Relaxed structures from a DFT study of the I2 stacking fault on (0001) in a random wurtzite Ga0.25In0.75N alloy

They can include metastable forms and reference structures, such as a clean host or a free molecule. Learned potentials proposed many of the starting structures, and made any amorphous part.

The alloy (18 Ga, 54 In and 72 N atoms), relaxed in r2SCAN:
144
Lattice="10.3629 -5.983 0 0 11.966 0 -1.7271 -0.9972 16.7904" pbc="T T T"
In 8.536 -2.951 0.312
In 0.046 0.035 0.348
In 1.807 2.993 0.299
In -0.018 6 0.288
In 3.486 5.97 0.348
In 6.835 5.995 0.346
In 1.81 9.038 0.335
Ga 5.195 -2.993 0.386
Ga 3.517 0 0.354
In 6.867 -0.038 0.386
Ga 5.173 2.91 0.36
In 8.602 2.966 0.403
N 3.502 0.012 2.308
N 5.179 2.929 2.308
N 5.336 -3.038 2.413
N 8.48 -2.896 2.486
N 7.005 -0.096 2.542
N -0.024 0.013 2.505
N 1.734 3.036 2.456
N 6.76 6.024 2.517
N -0.13 6.077 2.476
N 3.575 6.081 2.517
N 1.758 9.007 2.475
N 8.585 2.81 2.573
In 8.562 -4.945 3.136
In 3.548 -1.976 3.105
In -0.05 4.019 3.118
In 3.53 4.004 3.144
Ga 5.196 7.049 3.126
Ga 6.897 -1.966 3.151
Ga 8.573 0.92 3.176
In 1.79 0.986 3.17
In 5.222 0.97 3.189
In 6.838 3.954 3.169
In 1.721 6.993 3.156
In -0.032 9.93 3.174
N 6.873 -1.814 5.141
N 5.169 7.05 5.101
N 8.459 0.887 5.151
N 8.623 -4.984 5.275
N 3.469 -1.798 5.258
N 1.914 0.91 5.347
N 3.622 3.875 5.289
N 6.712 3.871 5.337
N 0.054 3.96 5.257
N 1.734 6.988 5.305
N -0.041 9.935 5.314
N 5.169 0.995 5.383
In 5.179 -2.911 5.906
In 8.585 -2.928 5.893
Ga 6.839 0.03 5.896
In 8.548 2.908 5.909
In 3.501 5.929 5.924
In -0.071 5.995 5.916
In 6.855 5.951 5.914
In 0.035 0.01 5.96
Ga 3.542 0.006 5.996
Ga 5.145 2.895 6.016
In 1.808 2.972 5.98
In 1.786 9.033 5.985
N 6.797 0.09 7.903
N 8.605 -2.93 8.025
N 3.597 -0.097 7.996
N 5.042 2.874 8.019
N 8.624 2.978 8.042
N -0.037 6.018 8.049
N 5.067 -2.938 8.064
N 0.02 0.039 8.11
N 1.833 3.057 8.138
N 3.464 5.791 8.086
N 6.893 5.977 8.067
N 1.879 9.036 8.152
Ga 5.168 0.96 8.615
Ga 3.499 -1.972 8.716
In 6.853 -1.927 8.731
In 1.845 0.983 8.715
Ga 3.477 3.927 8.722
In 6.845 3.935 8.731
In 5.132 6.985 8.737
In 8.617 -4.923 8.789
In 8.58 0.995 8.804
In 0.001 4.013 8.786
In 1.75 6.939 8.759
In 0.004 9.962 8.758
N 5.244 0.941 10.598
N 3.477 -2.039 10.689
N 3.467 3.951 10.695
N 7.027 -2.037 10.88
N 1.74 1.008 10.858
N 7.062 3.927 10.904
N 1.594 6.849 10.923
N 5.17 6.964 10.859
N -0.125 9.927 10.914
N 8.625 -4.757 10.962
N 8.762 1.069 10.989
N -0.153 4.103 10.95
In 5.212 2.934 11.441
In -0.034 0.029 11.533
In 3.504 -0.031 11.465
In 6.956 -0.003 11.539
In 1.664 3.048 11.516
In 1.708 8.937 11.481
In 5.226 -2.996 11.577
Ga 8.636 -2.882 11.597
Ga 8.667 2.976 11.553
In 3.447 5.932 11.551
Ga -0.029 5.973 11.585
In 6.928 5.999 11.582
N 8.635 2.991 13.521
N 8.628 -2.793 13.6
N 3.455 -0.059 13.616
N 5.161 2.938 13.591
N 0.041 5.864 13.567
N 1.764 8.954 13.624
N 6.884 -0.152 13.687
N -0.047 0.056 13.672
N 1.581 3.077 13.681
N 3.614 6.024 13.709
N 6.778 6.082 13.744
N 5.329 -3.063 13.754
In 8.582 -4.847 14.311
Ga 6.933 -2.009 14.306
In 8.654 0.957 14.256
Ga -0.044 4.026 14.269
In 6.893 4.004 14.308
In 1.77 6.938 14.337
In 0.017 9.99 14.311
In 3.508 -2.063 14.416
In 5.179 0.947 14.381
In 1.738 1.013 14.351
In 3.436 3.963 14.358
Ga 5.176 7.013 14.374
N 6.879 -1.961 16.27
N 0.009 4.017 16.268
N 8.67 1.064 16.411
N 5.02 7.043 16.363
N 8.614 -4.917 16.466
N 0.158 -1.871 16.476
N 1.876 0.891 16.523
N 5.061 1.016 16.525
N 3.438 3.773 16.506
N 6.904 3.998 16.478
N 1.882 7.029 16.51
N 3.347 -2.097 16.588

The alloy (18 Ga, 54 In and 72 N atoms), relaxed in r2SCAN:
144
Lattice="10.3629 -5.983 0 0 11.966 0 0 1.9943 16.7882" pbc="T T T"
In 8.533 -2.98 0.321
In 10.294 0.014 0.284
In 3.541 0.07 0.332
In 1.772 3.043 0.308
In 3.492 5.926 0.306
Ga 6.897 5.929 0.298
Ga 6.945 0.002 0.396
Ga 5.247 2.993 0.377
In 8.578 2.985 0.412
In 10.308 5.977 0.387
In 1.706 9.016 0.386
In 5.254 8.961 0.363
N 5.231 3.004 2.326
N 6.901 5.942 2.259
N 7.077 -0.046 2.418
N 8.477 -2.951 2.496
N 3.491 0.037 2.475
N 10.217 0.085 2.466
N 1.701 3.01 2.47
N 3.435 5.991 2.462
N 5.316 9.07 2.531
N 8.725 2.91 2.563
N 10.3 5.807 2.564
N 1.598 9.078 2.554
In 10.284 -1.963 3.122
Ga 6.93 -1.926 3.135
In 5.285 1.013 3.108
Ga 8.635 1.028 3.144
In 1.673 7.006 3.133
In 5.237 6.982 3.123
In 1.69 0.958 3.154
Ga 10.293 3.924 3.198
In 3.507 3.955 3.186
In 6.943 3.985 3.185
In 8.555 6.95 3.159
In 3.465 9.992 3.171
N 6.902 -1.921 5.107
N 8.607 1.178 5.136
N 10.183 3.888 5.168
N 10.352 -1.996 5.262
N 1.687 0.964 5.299
N 5.201 1.194 5.261
N 5.346 6.863 5.273
N 8.436 6.865 5.328
N 1.781 6.951 5.27
N 3.469 9.985 5.318
N 3.638 3.896 5.359
N 6.893 3.992 5.38
In 8.586 -3.023 5.915
In 6.913 0.084 5.908
In 10.312 0.059 5.893
Ga 8.565 3.024 5.894
In 10.276 5.91 5.908
In 5.233 8.916 5.92
In 1.658 8.991 5.914
In 3.513 0.065 5.988
In 1.758 2.998 5.965
Ga 5.271 2.997 5.999
Ga 6.869 5.889 6.01
In 3.537 5.962 5.983
N 8.52 3.078 7.9
N 10.328 0.059 8.024
N 5.324 2.894 8
N 6.767 5.864 8.012
N 10.353 5.972 8.041
N 1.69 9.01 8.05
N 8.623 -3 8.067
N 6.794 0.054 8.066
N 1.747 3.028 8.114
N 3.561 6.049 8.141
N 5.191 8.78 8.083
N 3.606 0.065 8.157
Ga 6.896 3.952 8.612
In 6.86 -1.992 8.731
Ga 5.228 1.018 8.723
In 8.58 1.064 8.735
In 3.572 3.975 8.717
Ga 5.206 6.918 8.721
In 8.568 6.921 8.727
In 10.346 -1.931 8.792
In 1.731 0.986 8.768
In 10.302 3.985 8.796
In 1.725 7.003 8.784
In 3.477 9.933 8.757
N 6.976 3.931 10.593
N 5.213 0.951 10.7
N 5.202 6.943 10.693
N 6.902 -2.019 10.852
N 1.602 0.951 10.927
N 8.753 0.95 10.884
N 3.467 4.008 10.862
N 8.783 6.906 10.895
N 1.565 7.091 10.949
N 3.317 9.845 10.925
N 10.359 -1.765 10.963
N 0.114 10.038 10.98
In 3.441 -0.033 11.493
In 1.698 3.024 11.54
In 5.236 2.969 11.459
In 8.675 2.981 11.549
In 6.937 5.914 11.453
In 3.395 6.055 11.51
In 5.173 8.925 11.545
Ga 0.023 11.943 11.546
In 8.666 -2.988 11.559
In 6.963 -0.023 11.582
Ga 10.357 0.105 11.609
Ga 1.686 8.965 11.571
N 10.346 5.969 13.51
N 1.742 8.859 13.545
N 3.512 -0.001 13.648
N 10.34 0.188 13.624
N 5.185 2.959 13.605
N 6.884 5.898 13.606
N 8.537 -2.924 13.706
N 8.593 2.819 13.698
N 1.7 3.054 13.683
N 3.32 6.121 13.673
N 5.333 9.027 13.701
N 7.077 -0.121 13.764
In 10.314 -1.876 14.326
In 1.724 1.006 14.292
Ga 8.637 0.972 14.344
In 3.476 4.06 14.317
Ga 1.669 7.028 14.259
In 8.609 6.981 14.309
In 0.001 9.924 14.253
In 3.467 9.929 14.31
Ga 6.94 -2.029 14.365
In 5.291 0.955 14.378
In 6.904 3.916 14.438
In 5.191 6.977 14.372
N 1.696 7.03 16.247
N 8.492 1.058 16.339
N 6.89 9.775 16.347
N 1.75 1.062 16.446
N 10.333 4.043 16.399
N 10.345 -1.954 16.49
N 5.355 1.056 16.538
N 3.626 4.123 16.48
N 5.32 6.867 16.531
N 8.511 7.005 16.473
N 3.463 9.982 16.478
N 6.802 3.891 16.606

The alloy (18 Ga, 54 In and 72 N atoms), relaxed in r2SCAN:
144
Lattice="10.3629 -5.983 0 0 11.966 0 1.7271 -0.9972 16.785" pbc="T T T"
In 5.267 -2.954 0.303
Ga 8.629 -2.96 0.346
Ga 6.993 -0.02 0.327
In 10.286 -0.03 0.325
Ga 8.633 2.923 0.341
In 1.659 3.054 0.326
In 3.394 5.998 0.341
In 3.5 0.014 0.357
In 5.265 2.954 0.383
In 6.981 6.019 0.355
In 10.286 5.993 0.371
In 1.669 8.946 0.404
N 6.976 -0.005 2.287
N 8.637 2.939 2.293
N 5.214 -2.972 2.448
N 8.77 -3.017 2.389
N 10.447 -0.092 2.498
N 3.435 0.001 2.513
N 5.192 3.011 2.528
N 1.581 3.095 2.498
N 10.216 6.027 2.538
N 3.309 6.073 2.517
N 7.045 6.102 2.523
N 1.663 8.789 2.574
Ga 8.657 -4.898 3.13
In 6.991 -1.982 3.108
Ga 10.344 -1.958 3.129
In 1.661 1.04 3.136
In 6.992 4.016 3.142
In 5.258 0.954 3.182
In 8.676 0.975 3.176
In 3.41 4.016 3.151
In 10.29 3.957 3.178
Ga 1.647 6.899 3.176
In 5.174 6.989 3.155
In 3.421 9.912 3.163
N 8.628 -4.904 5.105
N 10.323 -1.809 5.125
N 1.541 6.869 5.15
N 6.918 -1.798 5.26
N 1.719 1 5.275
N 7.081 3.882 5.289
N 10.166 3.872 5.343
N 3.508 3.963 5.285
N 5.189 6.99 5.304
N 3.416 9.929 5.306
N 5.372 0.904 5.357
N 8.619 0.998 5.374
In 8.634 -2.902 5.906
Ga 10.287 0.032 5.891
In 1.67 3.057 5.888
In 6.957 5.935 5.925
In 3.381 6.003 5.919
In 10.311 5.955 5.912
In 1.64 8.89 5.906
In 5.239 -2.935 5.994
In 3.489 0.004 5.959
Ga 6.998 0.005 6.002
Ga 8.599 2.896 6.016
In 5.269 2.971 5.98
N 10.247 0.088 7.896
N 7.051 -0.096 8.003
N 8.494 2.872 8.019
N 1.693 3.052 8.02
N 1.716 8.958 8.039
N 8.52 -2.936 8.065
N 3.474 0.035 8.109
N 5.29 3.058 8.142
N 6.917 5.794 8.087
N 3.418 6.022 8.052
N 10.349 5.973 8.065
N 5.334 -2.93 8.162
Ga 8.625 0.96 8.618
Ga 6.954 -1.971 8.723
In 10.309 -1.927 8.727
In 5.295 0.983 8.716
Ga 6.933 3.93 8.723
In 10.298 3.93 8.727
In 8.589 6.984 8.731
In 1.709 1.059 8.786
In 3.452 4.012 8.78
In 5.205 6.939 8.77
In 1.664 6.974 8.797
In 3.455 9.96 8.761
N 8.711 0.939 10.601
N 6.938 -2.033 10.7
N 6.928 3.963 10.698
N 10.489 -2.042 10.87
N 5.183 1.014 10.863
N 10.514 3.909 10.898
N 3.293 4.101 10.946
N 5.049 6.853 10.94
N 8.638 6.959 10.851
N 3.323 9.922 10.918
N 1.719 1.222 10.958
N 1.842 7.04 10.975
In 8.663 2.928 11.45
In 3.413 0.024 11.541
In 6.96 -0.012 11.456
In 5.12 3.065 11.503
Ga 1.754 8.938 11.546
In 5.163 8.95 11.486
In 10.393 -5.987 11.567
In 8.697 -3.003 11.565
In 10.413 -0.022 11.555
Ga 1.723 3.092 11.602
In 6.915 5.947 11.56
Ga 3.41 5.973 11.577
N 1.719 8.929 13.508
N 5.231 -2.971 13.637
N 6.91 0.004 13.606
N 8.593 2.927 13.605
N 1.711 3.168 13.613
N 3.464 5.871 13.553
N 8.81 -3.078 13.737
N 10.341 -0.206 13.705
N 3.392 0.041 13.687
N 5.043 3.129 13.666
N 10.258 6.027 13.72
N 7.091 6.083 13.726
In 7.013 -2.01 14.342
In 1.656 1.116 14.333
In 5.165 1.062 14.306
Ga 3.394 4.033 14.253
In 10.349 3.954 14.307
In 1.721 6.915 14.297
In 5.195 6.954 14.286
In 3.438 9.965 14.316
Ga 8.711 -4.954 14.375
Ga 10.381 -2.053 14.369
In 8.666 0.934 14.397
In 6.897 4.023 14.356
N 3.4 4.038 16.231
N 8.796 -4.919 16.37
N 10.26 -2.091 16.396
N 5.189 7.03 16.437
N 11.936 -4.906 16.492
N 3.438 -1.983 16.486
N 7.074 -1.878 16.491
N 5.176 1.048 16.465
N 11.964 1.029 16.459
N 10.351 3.783 16.469
N 6.928 4.003 16.511
N 8.78 0.886 16.551

The alloy (18 Ga, 54 In and 72 N atoms), relaxed in r2SCAN:
144
Lattice="10.3629 -5.983 0 0 11.966 0 0 -1.9943 16.786" pbc="T T T"
In 3.525 -1.968 0.321
Ga 6.951 -1.952 0.294
In 10.307 -1.956 0.331
In 1.779 0.981 0.33
In 8.575 0.962 0.344
In 3.493 3.958 0.267
In 10.302 3.978 0.339
In 1.69 6.92 0.345
In 5.262 6.994 0.336
In 8.556 -4.937 0.361
Ga 5.243 1.004 0.388
Ga 6.892 4.015 0.396
N 7.049 -2.037 2.292
N 5.234 0.98 2.347
N 3.448 3.982 2.42
N 6.932 4.179 2.375
N 3.459 -2.044 2.463
N 10.216 -1.936 2.511
N 8.733 0.921 2.502
N 1.732 0.983 2.483
N 10.318 3.987 2.487
N 1.561 6.825 2.52
N 5.3 6.931 2.502
N 8.497 -4.845 2.554
In 10.286 -5.94 3.136
In 5.274 -2.974 3.117
Ga 8.601 -2.925 3.112
In 1.673 3.026 3.122
In 5.239 3.007 3.091
In 3.465 5.989 3.149
Ga 6.922 6.034 3.127
In 1.69 8.908 3.145
In 6.942 -0.054 3.179
Ga 10.282 -0.066 3.17
In 3.504 -0.017 3.188
In 8.563 2.97 3.163
N 8.596 -2.791 5.114
N 10.184 -0.099 5.148
N 6.905 6.016 5.103
N 10.351 -5.977 5.28
N 5.204 -2.799 5.27
N 5.339 2.876 5.252
N 8.439 2.872 5.335
N 1.778 2.98 5.263
N 3.472 5.999 5.303
N 1.689 8.936 5.296
N 3.636 -0.085 5.366
N 6.888 -0.01 5.379
In 6.918 -3.923 5.888
In 10.308 -3.914 5.884
Ga 8.564 -0.958 5.897
In 10.277 1.917 5.916
In 5.226 4.918 5.929
In 8.594 4.946 5.928
In 1.659 5.015 5.918
In 1.758 -0.993 5.97
Ga 5.268 -0.993 6.005
Ga 6.863 1.896 5.996
In 3.532 1.981 5.984
In 3.513 8.039 5.993
N 8.524 -0.906 7.898
N 10.33 -3.926 8.017
N 5.323 -1.094 8.002
N 6.763 1.877 8.006
N 10.354 1.979 8.047
N 6.797 -3.938 8.052
N 1.746 -0.966 8.12
N 3.56 2.061 8.141
N 5.188 4.791 8.089
N 1.69 5.024 8.053
N 8.624 4.976 8.075
N 3.605 8.038 8.159
Ga 6.896 -0.035 8.607
Ga 5.228 -2.971 8.712
In 8.581 -2.922 8.726
In 3.57 -0.013 8.716
Ga 5.203 2.929 8.725
In 8.568 2.932 8.726
In 6.861 5.985 8.73
In 10.345 -5.918 8.79
In 10.302 -0.006 8.807
In 1.726 3.015 8.785
In 3.477 5.944 8.769
In 1.731 8.959 8.776
N 6.982 -0.053 10.587
N 5.206 -3.031 10.686
N 5.197 2.962 10.698
N 8.764 -3.028 10.873
N 3.467 0.016 10.862
N 8.789 2.927 10.895
N 3.32 5.857 10.937
N 6.907 5.965 10.85
N 1.602 8.919 10.936
N 10.355 -5.756 10.962
N 1.576 3.097 10.951
N 0.115 6.044 10.99
In 6.941 1.933 11.434
In 1.694 -0.97 11.533
In 5.243 -1.016 11.451
In 3.399 2.058 11.524
In 3.448 7.945 11.501
In 6.962 -3.991 11.551
Ga 10.361 -3.885 11.601
In 8.671 -1.005 11.561
In 5.183 4.947 11.554
Ga 1.689 4.969 11.579
In 8.661 4.995 11.579
Ga 0.017 7.949 11.554
N 10.323 1.965 13.519
N 10.347 -3.806 13.61
N 5.212 -1.017 13.595
N 6.883 1.94 13.576
N 1.749 4.848 13.554
N 7.069 -4.048 13.711
N 8.578 -1.162 13.717
N 1.689 -0.959 13.676
N 3.334 2.098 13.699
N 5.357 5.077 13.715
N 8.519 5.076 13.739
N 3.522 7.975 13.659
In 10.321 -5.866 14.325
Ga 8.645 -3.024 14.328
In 3.478 0.013 14.318
Ga 1.677 3.009 14.268
In 5.202 3.016 14.346
In 8.593 3.002 14.323
In 0.001 5.911 14.259
In 3.469 5.931 14.31
In 1.712 8.956 14.276
In 5.291 -3.006 14.393
In 6.9 -0.015 14.439
Ga 6.944 6.059 14.362
N 6.895 -5.777 16.339
N 8.521 -3.038 16.308
N 1.718 2.946 16.25
N 10.323 -0.029 16.402
N 1.717 8.933 16.42
N 3.631 -0.116 16.476
N 0 -0.006 16.476
N 5.323 2.944 16.489
N 8.477 2.953 16.491
N 3.456 5.949 16.468
N 5.355 -2.885 16.564
N 6.8 0.108 16.613

The alloy (18 Ga, 54 In and 72 N atoms), relaxed in r2SCAN:
144
Lattice="10.3629 -5.983 0 0 11.966 0 1.7271 0.9972 16.7908" pbc="T T T"
Ga 6.941 -1.965 0.291
In 10.309 -1.924 0.344
In 1.757 0.993 0.326
In 8.579 0.97 0.328
In 3.496 3.956 0.276
In 5.259 6.988 0.292
In 8.59 7.033 0.313
Ga 5.217 0.989 0.371
Ga 6.901 3.949 0.375
In 10.324 3.965 0.382
In 1.697 6.962 0.356
In 3.484 9.969 0.372
N 7.033 -2.05 2.296
N 5.175 0.948 2.328
N 6.967 3.966 2.338
N 3.444 3.987 2.433
N 5.213 6.968 2.441
N 10.236 -1.831 2.54
N 8.753 0.944 2.484
N 1.69 1.006 2.479
N 10.46 3.923 2.534
N 1.582 7.02 2.535
N 8.658 7.18 2.479
N 3.301 9.829 2.54
Ga 8.637 -2.907 3.09
In 3.428 -0.052 3.132
In 6.941 -0.024 3.091
In 1.649 3.043 3.126
In 5.217 2.959 3.127
In 3.423 6.017 3.118
In 6.976 5.977 3.132
In 5.224 8.991 3.108
Ga 10.338 0.066 3.178
In 8.666 2.956 3.228
In 10.311 5.975 3.192
Ga 1.657 8.908 3.172
N 8.611 -2.924 5.074
N 6.901 0.182 5.249
N 10.337 0.196 5.166
N 1.553 8.875 5.154
N 3.42 -0.031 5.282
N 5.355 2.898 5.319
N 1.712 3.003 5.27
N 7.071 5.86 5.284
N 3.517 5.965 5.26
N 5.214 8.995 5.268
N 8.616 2.986 5.413
N 10.17 5.874 5.361
In 10.304 -4.006 5.915
In 8.63 -0.913 5.889
Ga 10.298 2.036 5.918
In 1.687 5.059 5.899
In 6.956 7.915 5.923
In 3.401 8.006 5.901
In 1.649 10.895 5.914
In 5.228 -0.944 5.999
In 3.482 2.003 5.961
Ga 6.983 1.993 5.989
Ga 8.597 4.89 6.023
In 5.261 4.955 5.982
N 10.255 2.09 7.914
N 7.045 1.897 7.992
N 8.495 4.872 8.026
N 1.702 5.049 8.029
N 3.426 8.018 8.04
N 1.724 10.958 8.044
N 10.349 -3.987 8.066
N 8.521 -0.941 8.053
N 3.474 2.031 8.113
N 5.291 5.049 8.139
N 6.918 7.786 8.085
N 5.33 -0.938 8.16
Ga 8.621 2.956 8.611
In 8.587 -2.984 8.734
Ga 6.952 0.023 8.711
In 10.31 0.069 8.725
In 5.297 2.978 8.722
Ga 6.931 5.923 8.726
In 10.302 5.933 8.721
In 3.46 -0.01 8.774
In 1.71 3.057 8.794
In 3.461 6.011 8.784
In 5.207 8.934 8.772
In 1.676 8.972 8.804
N 8.702 2.934 10.592
N 6.931 -0.041 10.683
N 6.922 5.953 10.7
N 8.635 -3.009 10.856
N 3.328 -0.054 10.931
N 10.489 -0.04 10.873
N 5.192 3.008 10.866
N 10.517 5.92 10.892
N 3.304 6.09 10.949
N 5.048 8.847 10.938
N 1.719 3.218 10.968
N 1.844 9.037 10.987
In 8.67 4.925 11.431
In 5.172 -1.027 11.497
In 3.42 2.019 11.536
In 6.964 1.97 11.456
In 5.124 5.05 11.53
In 10.388 -3.983 11.586
In 8.686 -0.998 11.555
In 10.4 1.985 11.554
Ga 1.726 5.094 11.601
In 6.911 7.936 11.557
Ga 3.416 7.96 11.579
Ga 1.745 10.942 11.551
N 1.69 10.94 13.515
N 6.925 1.957 13.599
N 8.616 4.926 13.576
N 1.713 5.178 13.611
N 3.474 7.841 13.551
N 10.25 -3.907 13.749
N 8.79 -1.056 13.716
N 5.241 -0.998 13.651
N 10.31 1.825 13.709
N 3.414 2.028 13.676
N 5.058 5.09 13.706
N 7.085 8.061 13.719
In 3.437 -0.02 14.287
Ga 10.369 -0.033 14.331
In 5.199 3.003 14.321
In 1.691 3.121 14.312
Ga 3.405 6.011 14.282
In 6.933 5.997 14.349
In 10.327 5.981 14.337
In 1.728 8.905 14.256
In 5.193 8.925 14.295
Ga 8.674 -2.919 14.359
In 7.002 -0.03 14.412
In 8.622 2.959 14.416
N 8.631 -2.795 16.333
N 10.237 -0.048 16.314
N 3.453 5.967 16.273
N 3.439 -0.034 16.432
N 5.185 8.946 16.443
N 1.687 8.953 16.395
N 5.342 2.877 16.476
N 1.74 3.029 16.455
N 7.066 5.913 16.496
N 10.219 5.921 16.515
N 7.046 0.074 16.591
N 8.511 3.054 16.58

The alloy (18 Ga, 54 In and 72 N atoms), relaxed in r2SCAN:
144
Lattice="10.3629 -5.983 0 0 11.966 0 -1.7271 0.9972 16.7885" pbc="T T T"
Ga 6.897 -1.911 0.326
In 1.757 0.978 0.324
In -0.021 4.014 0.27
In 3.505 3.959 0.298
In 1.737 6.945 0.286
In 5.256 7.049 0.34
In 8.57 6.987 0.279
In 3.537 -1.965 0.356
Ga 5.239 1.009 0.394
In 8.529 0.976 0.35
In 10.272 3.933 0.387
Ga 6.897 3.951 0.4
N 6.8 -1.858 2.372
N 5.299 0.954 2.366
N 7.008 3.915 2.382
N 0.006 3.997 2.426
N 1.743 6.958 2.437
N 8.591 6.981 2.437
N 3.57 -2.042 2.517
N 1.719 0.951 2.472
N 8.486 1.029 2.524
N 3.497 3.986 2.45
N 5.231 7.186 2.499
N -0.169 9.819 2.554
Ga 5.224 -2.907 3.111
In 8.555 -2.943 3.072
In 3.523 0.017 3.146
Ga 6.873 0.041 3.094
Ga 8.54 2.917 3.138
In -0.047 6.018 3.128
In -0.052 11.906 3.149
In 1.75 2.978 3.199
In 5.238 2.953 3.184
In 6.87 5.938 3.158
In 3.528 6.015 3.155
In 1.739 8.976 3.153
N 5.201 -2.926 5.093
N 6.872 0.179 5.102
N 8.444 2.887 5.123
N 8.624 -2.985 5.225
N 3.466 0.195 5.293
N 3.62 5.881 5.303
N 6.724 5.853 5.331
N 0.054 5.967 5.267
N 1.747 8.989 5.308
N -0.046 11.93 5.299
N 1.896 2.912 5.377
N 5.169 2.984 5.384
In 5.188 -0.918 5.901
In 8.582 -0.935 5.877
Ga 6.837 2.021 5.888
In 8.553 4.895 5.919
In 3.517 7.935 5.932
In 6.875 7.936 5.907
In -0.074 8.005 5.909
In 1.776 -0.935 6
In 0.018 2.003 5.966
Ga 3.536 2.006 6.006
Ga 5.147 4.888 6.009
In 1.807 4.978 5.997
N 6.799 2.08 7.893
N 8.604 -0.942 8.014
N 3.594 1.903 8.005
N 5.043 4.87 8.016
N 8.626 4.966 8.048
N -0.039 8.016 8.047
N 5.07 -0.943 8.062
N 0.011 2.029 8.116
N 3.466 7.792 8.092
N 6.902 7.969 8.061
N 1.874 -0.935 8.164
N 1.832 5.057 8.151
Ga 5.172 2.956 8.608
Ga 3.499 0.023 8.712
In 6.858 0.068 8.725
In 1.837 2.981 8.713
Ga 3.479 5.926 8.722
In 6.846 5.928 8.728
In 5.141 8.978 8.732
In 8.615 -2.927 8.802
In 8.574 2.982 8.807
In -0.004 6.008 8.786
In 1.749 8.934 8.77
In 0 11.954 8.771
N 5.257 2.936 10.589
N 3.48 -0.041 10.685
N 3.471 5.956 10.695
N 7.039 -0.04 10.872
N 1.734 3.009 10.858
N 7.063 5.917 10.899
N 1.595 8.847 10.941
N 5.184 8.958 10.853
N -0.131 11.91 10.928
N 8.629 -2.769 10.978
N 8.75 3.051 10.989
N -0.149 6.087 10.954
In 3.51 1.977 11.441
In 5.21 4.926 11.43
In -0.027 2.013 11.541
In 1.679 5.049 11.526
In 1.715 10.943 11.492
In 6.93 -3.984 11.589
In 5.236 -0.998 11.553
Ga 8.635 -0.891 11.607
In 6.946 1.982 11.561
Ga 8.656 4.954 11.555
In 3.461 7.935 11.558
Ga -0.038 7.96 11.579
N 8.601 4.946 13.522
N 1.784 -0.984 13.645
N 8.62 -0.808 13.619
N 3.469 1.975 13.58
N 5.142 4.935 13.571
N 0.021 7.843 13.553
N 5.339 -1.051 13.716
N 6.85 1.822 13.717
N -0.027 2.015 13.684
N 1.623 5.091 13.702
N 3.639 8.067 13.721
N 6.784 -3.908 13.753
In 8.6 -2.88 14.29
Ga 6.91 -0.032 14.348
In 8.631 2.91 14.269
In 1.751 3.007 14.333
Ga -0.034 6.003 14.261
In 6.865 5.972 14.315
In 1.749 8.937 14.276
In -0.022 11.935 14.314
Ga 5.217 -2.903 14.375
In 3.551 -0.009 14.382
In 5.162 2.97 14.406
In 3.482 6.014 14.385
N 0.025 5.946 16.236
N 6.781 -0.048 16.348
N 8.638 -3.009 16.427
N 5.18 -2.756 16.362
N 8.581 2.931 16.417
N 1.749 8.982 16.416
N 3.599 0.127 16.542
N 1.893 2.878 16.499
N 6.744 5.892 16.478
N 3.614 5.958 16.549
N -0.032 11.895 16.475
N 5.041 3.081 16.557
